Relaxed surfaces of MgIn2 (I4/mmm)

Miller indices refer to the conventional cell with roughly a = 3.2 Å, c = 13.5 Å. A slab's termination, or an adsorbate's site, needn't be the most stable one. Unless it was free, the lattice is the bulk crystal's, which may come from another functional.

A (103) slab (12 In and 6 Mg atoms), relaxed in r2SCAN+rVV10:
18
Lattice="3.2745 0 0 -1.6372 8.2087 0 0 0 27.5405" pbc="T T F"
In 0 6.989 7.11
In 0 1.558 7.248
Mg 1.637 4.259 7.256
In 0 5.013 9.83
In 1.637 7.841 9.845
Mg 1.637 2.312 9.866
Mg 1.637 0.331 12.435
In 0 3.011 12.439
In 1.637 5.866 12.511
In 0 1.126 15.029
In 1.637 3.981 15.102
Mg 0 6.662 15.106
In 1.637 1.979 17.711
Mg 0 4.68 17.674
In 1.637 7.36 17.696
Mg 0 2.733 20.285
In 1.637 5.434 20.292
In 1.637 0.003 20.43

A (103) slab (24 In and 12 Mg atoms), relaxed in r2SCAN+rVV10:
36
Lattice="3.2745 0 0 0 16.4173 0 0 0 30.1641" pbc="T T F"
In 0 0.717 7.931
Mg 1.637 3.352 7.898
In 0 5.924 7.9
Mg 0 10.687 9.137
In 1.637 8.156 9.204
In 1.637 13.236 9.169
Mg 1.637 1.592 10.539
In 0 4.165 10.487
In 0 15.426 10.515
Mg 0 8.892 11.8
In 1.637 11.471 11.77
In 1.637 6.329 11.856
In 0 2.368 13.063
Mg 1.637 16.177 13.095
In 0 13.594 13.192
In 1.637 9.674 14.35
Mg 0 7.069 14.415
In 1.637 4.47 14.526
In 0 0.563 15.638
Mg 1.637 14.382 15.749
In 0 11.777 15.814
In 1.637 7.856 16.973
In 1.637 2.665 17.101
Mg 0 5.274 17.07
In 0 15.122 18.309
In 0 9.979 18.394
Mg 1.637 12.558 18.364
Mg 0 3.441 19.625
In 1.637 6.025 19.649
In 1.637 0.868 19.677
In 0 8.214 20.995
Mg 1.637 10.763 21.027
In 0 13.294 20.96
In 1.637 4.316 22.234
Mg 0 1.681 22.266
In 1.637 15.526 22.264

A (105) slab (16 In and 8 Mg atoms), relaxed in r2SCAN+rVV10:
24
Lattice="3.2745 0 0 -1.6372 10.501 0 0 0 29.9559" pbc="T T F"
In 0 2.829 7.345
Mg 1.636 5.389 7.936
In 0.001 8.022 8.414
In -0.007 0.198 9.013
Mg 1.639 2.77 10.01
In 0.001 5.38 10.61
In 1.625 8.11 11.226
Mg 1.628 0.183 11.79
In 0.005 2.799 12.651
In 1.637 5.621 13.377
Mg -0.007 8.215 13.907
In -0.014 0.294 14.527
In 1.651 3.13 15.429
Mg 0.007 5.71 16.049
In 1.637 8.304 16.579
In 1.632 0.625 17.305
Mg 0.01 3.24 18.166
In 1.649 5.815 18.73
In -0.001 8.545 19.345
Mg -0.002 0.654 19.946
In 1.644 3.226 20.942
In -0.001 5.903 21.542
Mg 1.638 8.535 22.02
In 1.638 0.595 22.611

A (001) slab (4 In and 2 Mg atoms), relaxed in r2SCAN+rVV10:
6
Lattice="3.2745 0 0 0 3.2745 0 0 0 25.1638" pbc="T T F"
In 0 0 7.051
Mg 1.637 1.637 9.233
In 0 0 11.4
In 1.637 1.637 13.764
Mg 0 0 15.931
In 1.637 1.637 18.113

A (102) slab (20 In and 10 Mg atoms), relaxed in r2SCAN+rVV10:
30
Lattice="3.2745 0 0 0 14.6941 0 0 0 28.5693" pbc="T T F"
In 1.637 14.395 8.14
In 0 7.046 8.153
Mg 1.637 4.55 8.438
Mg 0 11.898 8.428
In 0 2.115 8.929
In 1.637 9.468 8.922
In 0 5.681 10.941
In 1.637 13.034 10.932
Mg 1.637 3.174 11.378
Mg 0 10.528 11.369
In 1.637 8.045 11.847
In 0 0.695 11.86
In 0 4.391 13.76
In 1.637 11.74 13.756
Mg 1.637 1.874 14.291
Mg 0 9.222 14.278
In 1.637 6.705 14.809
In 0 14.051 14.814
In 0 3.05 16.723
In 1.637 10.401 16.709
Mg 1.637 0.568 17.2
Mg 0 7.922 17.191
In 1.637 5.415 17.628
In 0 12.757 17.637
In 0 1.628 19.648
In 1.637 8.981 19.64
Mg 0 6.546 20.132
Mg 1.637 13.892 20.142
In 1.637 4.05 20.416
In 0 11.395 20.429

A (110) slab (14 In and 7 Mg atoms), relaxed in r2SCAN+rVV10:
21
Lattice="4.6308 0 0 -2.3154 6.577 0 0 0 28.2324" pbc="T T F"
In 2.315 2.201 7.137
In 0 4.376 7.137
Mg 0 0 7.244
Mg 2.315 0 9.477
In 0 2.142 9.501
In 2.315 4.435 9.501
Mg 0 0 11.78
In 2.315 2.13 11.822
In 0 4.447 11.822
Mg 2.315 0 14.116
In 0 2.096 14.116
In 2.315 4.481 14.116
In 2.315 2.13 16.411
In 0 4.447 16.411
Mg 0 0 16.452
In 0 2.142 18.731
In 2.315 4.435 18.731
Mg 2.315 0 18.755
Mg 0 0 20.988
In 2.315 2.201 21.096
In 0 4.376 21.096
